Relaxed structures: P41212 SiO2(101) on R3m MoS2(0001)

2 cells of SiO2(101) on 9 of MoS2(0001), with [11-1] along [1-210]; the film is strained by −2.4% and −3.8% in the plane and −0.5% along its normal. The learned potential PET-MAD placed the film on the substrate, for up to three pairs of terminations. DFT then relaxed up to 6 Å on each side of the interface, with the rest of the substrate held and the rest of the film rigid, and the same atoms of each slab alone.

The interface (36 Mo, 80 O, 72 S and 40 Si atoms), relaxed in r2SCAN+rVV10:
228
Lattice="9.5327 0 0 -4.7663 8.2555 0 0 0 56" pbc="T T F"
S 1.587 0.926 6.688
S 4.764 0.926 6.688
S 7.942 0.926 6.688
S -0.002 3.678 6.688
S 3.175 3.678 6.688
S 6.353 3.678 6.688
S -1.591 6.43 6.688
S 1.587 6.43 6.688
S 4.764 6.43 6.688
Mo -0.002 0.009 8.243
Mo 3.175 0.009 8.243
Mo 6.353 0.009 8.243
Mo -1.591 2.76 8.243
Mo 1.586 2.76 8.243
Mo 4.764 2.76 8.243
Mo -3.18 5.512 8.243
Mo -0.002 5.512 8.243
Mo 3.175 5.512 8.243
S 1.587 0.927 9.797
S 4.764 0.927 9.797
S 7.942 0.927 9.797
S -0.002 3.679 9.797
S 3.176 3.679 9.797
S 6.353 3.679 9.797
S -1.591 6.431 9.797
S 1.587 6.431 9.797
S 4.764 6.431 9.797
S 0 0 12.832
S 3.178 0 12.832
S 6.355 0 12.832
S -1.589 2.752 12.832
S 1.589 2.752 12.832
S 4.766 2.752 12.832
S -3.178 5.504 12.832
S 0 5.504 12.832
S 3.178 5.504 12.832
Mo 0 1.835 14.386
Mo 3.178 1.835 14.386
Mo 6.355 1.835 14.386
Mo -1.589 4.586 14.386
Mo 1.589 4.586 14.386
Mo 4.766 4.586 14.386
Mo -3.178 7.338 14.386
Mo 0 7.338 14.386
Mo 3.178 7.338 14.386
S 0 0 15.941
S 3.178 0 15.941
S 6.355 0 15.941
S -1.589 2.752 15.941
S 1.589 2.752 15.941
S 4.766 2.752 15.941
S -3.178 5.504 15.941
S 0 5.504 15.941
S 3.178 5.504 15.941
S 0 1.835 19.034
S 3.178 1.835 19.034
S 6.355 1.835 19.034
S -1.589 4.586 19.034
S 1.589 4.586 19.034
S 4.766 4.586 19.034
S -3.178 7.338 19.034
S 0 7.338 19.034
S 3.178 7.338 19.034
Mo 1.589 0.917 20.588
Mo 4.766 0.917 20.588
Mo 7.944 0.917 20.588
Mo 0 3.669 20.588
Mo 3.178 3.669 20.588
Mo 6.355 3.669 20.588
Mo -1.589 6.421 20.588
Mo 1.589 6.421 20.588
Mo 4.766 6.421 20.588
S 0 1.835 22.144
S 3.178 1.835 22.144
S 6.355 1.835 22.144
S -1.589 4.586 22.144
S 1.589 4.586 22.144
S 4.766 4.586 22.144
S -3.178 7.338 22.144
S 0 7.338 22.144
S 3.178 7.338 22.144
S 1.598 0.904 25.209
S 7.904 0.937 25.17
S 3.153 3.628 25.196
S 6.29 3.625 25.227
S -0.072 3.699 25.245
S 1.493 6.391 25.204
S 4.795 6.365 25.21
S 4.699 0.907 25.253
S -1.626 6.436 25.262
Mo 9.506 0.02 26.705
Mo 3.118 5.464 26.713
Mo 1.575 8.24 26.732
Mo 1.56 2.745 26.756
Mo 4.728 2.743 26.82
Mo 7.853 2.736 26.779
Mo -3.11 5.403 26.755
Mo -0.095 5.558 26.841
Mo -1.619 8.231 26.857
S 4.772 6.38 28.096
S 1.498 0.926 28.289
S 4.792 0.893 28.316
S 7.929 0.89 28.278
S -0.065 3.656 28.275
S 3.105 3.684 28.299
S 1.573 6.421 28.3
S 6.324 3.584 28.525
S -1.475 6.559 28.706
O 4.951 6.282 29.688
O 3.091 1.841 30.089
O 2.869 7.479 30.764
Si 6.593 3.127 30.879
O 0.847 3.296 30.851
Si -0.643 7.106 30.906
Si 3.971 6.361 31.025
Si 1.95 2.116 31.112
O -1.72 4.111 31.205
O 7.117 1.67 31.275
O 3.252 4.957 31.301
O 0.171 5.77 31.343
O 5.157 0.012 31.384
O 0.972 0.832 31.39
Si 6.728 0.165 31.703
O 5.289 3.466 31.741
Si -0.153 4.226 31.673
O -1.968 7.226 31.831
O 5.015 6.699 32.2
Si 3.798 3.807 32.315
Si -3.383 7.851 32.314
O 2.763 2.594 32.476
O 0.067 3.863 33.237
O 2.415 8.042 33.218
O 1.378 0.198 33.803
O 3.837 4.51 33.757
O 5.543 0.89 34.769
Si -0.452 3.896 34.76
O -1.605 5.013 34.769
Si 1.927 8.027 34.764
O -1.072 2.465 35.185
O 1.311 6.593 35.185
Si 1.962 0.5 35.26
O 3.097 1.639 35.324
Si 4.345 4.628 35.26
O 5.48 5.766 35.324
O 5.056 3.259 35.735
O -2.093 7.387 35.735
Si 4.637 1.707 35.799
Si -2.513 5.835 35.799
O 7.846 0.068 35.874
O 0.697 4.196 35.874
O 0.784 0.886 36.283
Si -0.763 1.323 36.282
O 3.167 5.014 36.283
Si 1.62 5.451 36.282
O 4.87 1.113 37.282
O -2.279 5.24 37.282
O 8.411 1.822 37.772
O 1.262 5.95 37.772
Si 4.254 1.177 38.77
O 3.099 2.296 38.764
Si -2.895 5.305 38.77
O 5.483 6.423 38.764
O 6.008 3.881 39.181
O -1.142 8.009 39.181
Si -0.491 1.916 39.255
O 0.644 3.054 39.319
Si 1.892 6.044 39.255
O 3.028 7.182 39.319
O 0.22 0.548 39.73
O 2.603 4.675 39.73
Si 2.184 3.123 39.794
Si 4.567 7.25 39.794
O 5.394 1.484 39.869
O -1.756 5.612 39.869
O 7.865 2.302 40.279
Si 6.317 2.739 40.278
O 0.715 6.43 40.279
Si -0.832 6.867 40.278
O 2.418 2.529 41.277
O 4.801 6.656 41.277
O 5.958 3.238 41.767
O -1.191 7.366 41.767
Si 1.802 2.593 42.765
O 0.647 3.712 42.759
Si 4.185 6.721 42.765
O 3.03 7.839 42.759
O 1.172 1.169 43.176
O 3.555 5.297 43.176
O 5.341 0.343 43.314
Si 6.589 3.332 43.25
O -1.808 4.471 43.314
Si -0.56 7.46 43.25
O 7.3 1.964 43.725
O 0.151 6.091 43.725
Si 6.881 0.411 43.789
Si -0.268 4.539 43.789
O 2.941 2.9 43.865
O 5.325 7.028 43.865
Si 1.48 0.031 44.277
O 5.413 3.71 44.296
Si 3.863 4.158 44.277
O -1.737 7.837 44.296
O -0.087 3.896 45.236
O 2.296 8.024 45.236
O 1.153 0.491 45.799
O 3.536 4.619 45.799
Si -0.59 3.589 46.728
Si 1.793 7.717 46.728
O -1.167 2.114 46.838
O 1.216 6.241 46.838
O 5.301 0.552 46.985
O -1.849 4.68 46.985
Si 1.599 0.478 47.347
Si 3.983 4.606 47.347
Si 4.391 1.694 47.469
Si -2.759 5.822 47.469
O 2.839 1.537 47.578
O 4.826 3.19 47.607
O 5.222 5.665 47.578
O -2.323 7.317 47.607
O 0.578 3.885 47.755
O 2.961 8.013 47.755
Si 8.358 1.205 48.26
Si 1.208 5.333 48.26
O 0.451 0.759 48.384
O 2.834 4.886 48.384
O 7.602 1.92 49.391
O 0.452 6.048 49.391

The strained slab of P41212 SiO2(101) alone (80 O and 40 Si atoms), relaxed in r2SCAN+rVV10:
120
Lattice="9.5327 0 0 -4.7663 8.2555 0 0 0 33.6" pbc="T T F"
O 2.764 2.244 7.057
O 5.413 4.7 7.811
O 0.255 2.905 8.127
O 3.373 7.34 8.134
Si 1.711 2.075 8.156
O 6.843 1.736 8.353
O 1.149 0.533 8.459
O -0.078 5.453 8.519
Si 4.312 5.897 8.463
O 0.744 7.91 8.547
Si 6.117 3.322 8.601
Si 7.069 0.159 8.844
O 3.114 4.897 8.842
Si -0.398 6.928 8.876
Si -0.448 3.941 9.09
O -2.056 3.995 9.155
O 4.935 2.968 9.637
O 5.308 6.507 9.602
O -1.714 7.36 9.576
O 2.315 2.498 9.679
Si -3.318 7.836 9.684
Si 3.438 3.613 9.803
O 2.455 8.152 10.483
O 0.1 3.884 10.608
O 1.256 0.285 11.11
O 3.488 4.399 11.212
Si 1.888 8.053 12.031
O 5.465 0.881 12.077
Si -0.517 3.913 12.092
O -1.664 5.042 12.076
O -1.144 2.485 12.496
O 1.239 6.613 12.496
Si 1.889 0.52 12.57
O 3.025 1.659 12.634
Si 4.273 4.648 12.57
O 5.408 5.786 12.634
O 4.984 3.279 13.045
O -2.166 7.407 13.045
Si 4.564 1.727 13.109
Si -2.585 5.855 13.109
O 7.774 0.088 13.184
O 0.625 4.216 13.184
O 0.712 0.906 13.594
Si 8.698 1.343 13.593
O 3.095 5.034 13.594
Si 1.548 5.471 13.593
O 4.798 1.133 14.592
O -2.351 5.26 14.592
O 8.339 1.842 15.082
O 1.189 5.97 15.082
Si 4.182 1.197 16.08
O 3.027 2.316 16.074
Si -2.967 5.325 16.08
O 5.41 6.443 16.074
O 5.936 3.901 16.491
O -1.214 8.029 16.491
Si -0.563 1.936 16.565
O 0.572 3.075 16.629
Si 1.82 6.064 16.565
O 2.955 7.202 16.629
O 0.148 0.568 17.04
O 2.531 4.695 17.04
Si 2.112 3.143 17.104
Si 4.495 7.271 17.104
O 5.322 1.504 17.18
O -1.828 5.632 17.18
O 7.792 2.322 17.589
Si 6.245 2.759 17.588
O 0.643 6.45 17.589
Si -0.904 6.887 17.588
O 2.346 2.549 18.587
O 4.729 6.676 18.587
O 5.886 3.258 19.077
O -1.263 7.386 19.077
Si 1.729 2.613 20.075
O 0.575 3.732 20.069
Si 4.113 6.741 20.075
O 2.958 7.859 20.069
O 1.1 1.19 20.486
O 3.483 5.317 20.486
O 5.269 0.363 20.625
Si 6.517 3.352 20.561
O -1.88 4.491 20.625
Si -0.632 7.48 20.561
O 7.228 1.984 21.035
O 0.079 6.111 21.035
Si 6.809 0.431 21.099
Si -0.341 4.559 21.099
O 2.869 2.92 21.175
O 5.252 7.048 21.175
Si 1.408 0.051 21.587
O 5.341 3.73 21.606
Si 3.791 4.178 21.587
O -1.809 7.857 21.606
O -0.159 3.916 22.546
O 2.224 8.044 22.546
O 1.081 0.511 23.109
O 3.464 4.639 23.109
Si -0.662 3.609 24.038
Si 1.721 7.737 24.038
O 8.293 2.134 24.148
O 1.144 6.261 24.148
O 5.229 0.572 24.296
O -1.921 4.7 24.296
Si 1.527 0.498 24.657
Si 3.911 4.626 24.657
Si 4.319 1.714 24.779
Si -2.831 5.841 24.779
O 2.766 1.557 24.888
O 4.754 3.21 24.918
O 5.15 5.685 24.888
O -2.395 7.337 24.918
O 0.506 3.905 25.065
O 2.889 8.033 25.065
Si 8.286 1.225 25.57
Si 1.136 5.353 25.57
O 0.379 0.779 25.694
O 2.762 4.907 25.694
O 7.53 1.94 26.701
O 0.38 6.068 26.701
